Relaxed surfaces of Ca2Mg2NiAs3 (P63/mmc)

Miller indices refer to the conventional cell with roughly a = 4.2 Å, c = 22.6 Å. A slab's termination, or an adsorbate's site, needn't be the most stable one. Unless it was free, the lattice is the bulk crystal's, which may come from another functional.

A (0001) slab with AsCa2Ni beyond the crystal's formula (7 As, 6 Ca, 4 Mg and 3 Ni atoms, net moment 0.7 μB), relaxed in r2SCAN:
20
Lattice="4.2006 0 0 -2.1003 3.6379 0 0 0 41.6027" pbc="T T F"
Ca 0 0 7.888
Ni 2.1 1.213 9.467
As 0 2.425 9.538
Ca 0 0 11.548
As 2.1 1.213 13.336
Mg 0 2.425 14.222
Mg 2.1 1.213 16.123
As 0 2.425 16.963
Ca 0 0 18.824
As 2.1 1.213 20.801
Ni 0 2.425 20.801
Ca 0 0 22.779
As 0 2.425 24.64
Mg 2.1 1.213 25.48
Mg 0 2.425 27.381
As 2.1 1.213 28.267
Ca 0 0 30.055
Ni 2.1 1.213 32.136
As 0 2.425 32.064
Ca 0 0 33.715

A (0001) slab (6 As, 4 Ca, 4 Mg and 2 Ni atoms, net moment 0.7 μB), relaxed in r2SCAN:
16
Lattice="4.2006 0 0 -2.1003 3.6379 0 0 0 35.6968" pbc="T T F"
Mg 2.1 1.213 7.617
As 0 2.425 8.324
Ca 0 0 10.206
As 2.1 1.213 12.209
Ni 0 2.425 12.194
Ca 0 0 14.209
As 0 2.425 16.034
Mg 2.1 1.213 16.9
Mg 0 2.425 18.797
As 2.1 1.213 19.663
Ca 0 0 21.488
Ni 2.1 1.213 23.503
As 0 2.425 23.488
Ca 0 0 25.491
As 2.1 1.213 27.373
Mg 0 2.425 28.08

A (0001) slab with As2Ca4 beyond the crystal's formula (14 As, 12 Ca, 8 Mg and 4 Ni atoms, net moment 1.6 μB), relaxed in r2SCAN:
38
Lattice="4.2006 0 0 0 7.2757 0 0 0 41.6027" pbc="T T F"
Ca 2.1 3.534 7.949
Ca 0 0.099 8.048
Ni 0 4.859 9.529
As 2.1 5.995 9.484
As 0 2.503 9.601
Ca 2.1 3.62 11.544
Ca 0 0.018 11.555
As 2.1 1.207 13.333
As 0 4.858 13.338
Mg 0 2.431 14.219
Mg 2.1 6.059 14.226
Mg 2.1 1.209 16.117
Mg 0 4.853 16.12
As 0 2.424 16.957
As 2.1 6.064 16.968
Ca 0 0.001 18.821
Ca 2.1 3.637 18.82
As 2.1 1.213 20.801
Ni 0 2.424 20.802
As 0 4.851 20.802
Ni 2.1 6.062 20.801
Ca 2.1 3.638 22.782
Ca 0 7.275 22.783
As 0 2.426 24.634
As 2.1 6.062 24.645
Mg 2.1 1.216 25.483
Mg 0 4.847 25.486
Mg 0 2.421 27.377
Mg 2.1 6.069 27.384
As 2.1 1.22 28.264
As 0 4.845 28.27
Ca 2.1 3.656 30.048
Ca 0 7.258 30.058
As 2.1 6.14 32.002
Ni 2.1 1.221 32.074
As 0 2.357 32.118
Ca 2.1 3.737 33.555
Ca 0 7.172 33.654
